Relaxed structures from a DFT study of O2 adsorbed on Ru(0001) precovered with 2.9 C2H5 per nm²

They can include metastable forms and reference structures, such as a clean host or a free molecule. Learned potentials proposed many of the starting structures, and made any amorphous part.

A slab (C6H15O2Ru64), relaxed in rev-vdW-DF2 with the first 32 atoms held:
87
Lattice="10.8425 0 0 -5.4212 9.3898 0 0 0 27.5" pbc="T T F"
Ru 0 1.565 6
Ru 2.711 1.565 6
Ru 5.421 1.565 6
Ru 8.132 1.565 6
Ru -1.355 3.912 6
Ru 1.355 3.912 6
Ru 4.066 3.912 6
Ru 6.776 3.912 6
Ru -2.711 6.26 6
Ru 0 6.26 6
Ru 2.711 6.26 6
Ru 5.421 6.26 6
Ru -4.066 8.607 6
Ru -1.355 8.607 6
Ru 1.355 8.607 6
Ru 4.066 8.607 6
Ru 1.355 0.782 8.138
Ru 4.066 0.782 8.138
Ru 6.776 0.782 8.138
Ru 9.487 0.782 8.138
Ru 0 3.13 8.138
Ru 2.711 3.13 8.138
Ru 5.421 3.13 8.138
Ru 8.132 3.13 8.138
Ru -1.355 5.477 8.138
Ru 1.355 5.477 8.138
Ru 4.066 5.477 8.138
Ru 6.776 5.477 8.138
Ru -2.711 7.825 8.138
Ru 0 7.825 8.138
Ru 2.711 7.825 8.138
Ru 5.421 7.825 8.138
Ru -0.003 6.252 10.249
Ru -4.056 8.62 10.243
Ru 4.066 8.614 10.246
Ru 5.429 1.549 10.272
Ru 0.008 1.561 10.269
Ru 2.712 1.566 10.265
Ru 8.131 1.553 10.272
Ru -1.355 3.928 10.265
Ru 1.363 3.903 10.277
Ru 4.055 3.918 10.278
Ru 6.782 3.916 10.263
Ru -2.69 6.247 10.28
Ru 2.722 6.252 10.268
Ru 5.413 6.254 10.26
Ru -1.357 8.603 10.278
Ru 1.37 8.607 10.275
Ru 4.078 0.803 12.319
Ru 6.782 0.795 12.33
Ru 9.449 0.769 12.313
Ru 0.014 3.094 12.333
Ru 2.711 3.089 12.331
Ru 5.403 3.058 12.306
Ru 1.365 5.473 12.336
Ru -2.719 7.844 12.339
Ru 0.012 7.829 12.338
Ru 5.408 7.875 12.301
Ru 1.367 0.739 12.396
Ru 8.149 3.131 12.358
Ru -1.377 5.388 12.392
Ru 4.103 5.446 12.4
Ru 6.717 5.463 12.359
Ru 2.64 7.801 12.366
C 1.484 7.118 14.068
C -4.063 8.714 14.064
C -1.832 4.331 14.24
H 1.335 5.976 14.217
H 0.407 7.518 14.235
H -3.173 7.972 14.206
H 5.88 8.004 14.212
H 8.179 3.518 14.255
O 4.72 5.448 14.277
O 6.15 5.458 14.258
H 0.03 3.075 14.443
H -2.359 5.107 14.82
C -0.651 3.762 15.022
H 3.259 7.101 15.335
C 2.258 7.554 15.327
C 1.38 0.16 15.357
H 0.48 0.788 15.42
H 2.259 0.819 15.382
H -0.001 4.561 15.405
H 2.364 8.648 15.352
H -0.988 3.14 15.872
H 1.727 7.237 16.242
H -4.015 8.896 16.246

A slab (C6H15Ru64), relaxed in rev-vdW-DF2 with the first 32 atoms held:
85
Lattice="10.8425 0 0 -5.4212 9.3898 0 0 0 27.5" pbc="T T F"
Ru 0 1.565 6
Ru 2.711 1.565 6
Ru 5.421 1.565 6
Ru 8.132 1.565 6
Ru -1.355 3.912 6
Ru 1.355 3.912 6
Ru 4.066 3.912 6
Ru 6.777 3.912 6
Ru -2.711 6.26 6
Ru 0 6.26 6
Ru 2.711 6.26 6
Ru 5.421 6.26 6
Ru -4.066 8.607 6
Ru -1.355 8.607 6
Ru 1.355 8.607 6
Ru 4.066 8.607 6
Ru 1.355 0.783 8.138
Ru 4.066 0.783 8.138
Ru 6.777 0.783 8.138
Ru 9.487 0.783 8.138
Ru 0 3.13 8.138
Ru 2.711 3.13 8.138
Ru 5.421 3.13 8.138
Ru 8.132 3.13 8.138
Ru -1.355 5.477 8.138
Ru 1.355 5.477 8.138
Ru 4.066 5.477 8.138
Ru 6.777 5.477 8.138
Ru -2.711 7.825 8.138
Ru 0 7.825 8.138
Ru 2.711 7.825 8.138
Ru 5.421 7.825 8.138
Ru 0.002 6.254 10.241
Ru -4.058 8.612 10.244
Ru 8.131 1.548 10.275
Ru 0.004 1.563 10.261
Ru 2.711 1.563 10.265
Ru 5.433 1.559 10.27
Ru -1.341 3.916 10.269
Ru 1.351 3.901 10.272
Ru 4.071 3.91 10.273
Ru 6.77 3.906 10.26
Ru -2.69 6.257 10.272
Ru 2.725 6.253 10.269
Ru 5.41 6.255 10.281
Ru -1.358 8.6 10.284
Ru 1.368 8.606 10.274
Ru 4.073 8.607 10.258
Ru 4.086 0.814 12.319
Ru 6.773 0.796 12.331
Ru 9.461 0.782 12.317
Ru 0.023 3.082 12.324
Ru 2.707 3.111 12.326
Ru 5.383 3.104 12.328
Ru 8.145 3.121 12.343
Ru 4.068 5.442 12.331
Ru 1.359 5.465 12.342
Ru 6.775 5.459 12.335
Ru 0.01 7.832 12.338
Ru 5.404 7.836 12.343
Ru 1.342 0.761 12.397
Ru -1.424 5.414 12.364
Ru 2.646 7.781 12.377
Ru -2.724 7.857 12.352
C -2.588 4.747 14.079
C 1.452 7.1 14.07
C -4.085 8.755 14.062
H 8.07 3.616 14.247
H 7.187 5.17 14.242
H 1.277 5.963 14.228
H 0.38 7.52 14.228
H -3.177 8.035 14.213
H 5.858 8.03 14.217
H -0.811 4.703 15.346
C -1.8 5.184 15.331
H -1.65 6.274 15.338
C 2.212 7.539 15.336
C 1.342 0.209 15.352
H 0.45 0.849 15.393
H 2.227 0.86 15.382
H 3.212 7.083 15.36
H 2.336 8.631 15.353
H 1.67 7.234 16.249
H -4.071 8.953 16.248
H -2.336 4.903 16.255
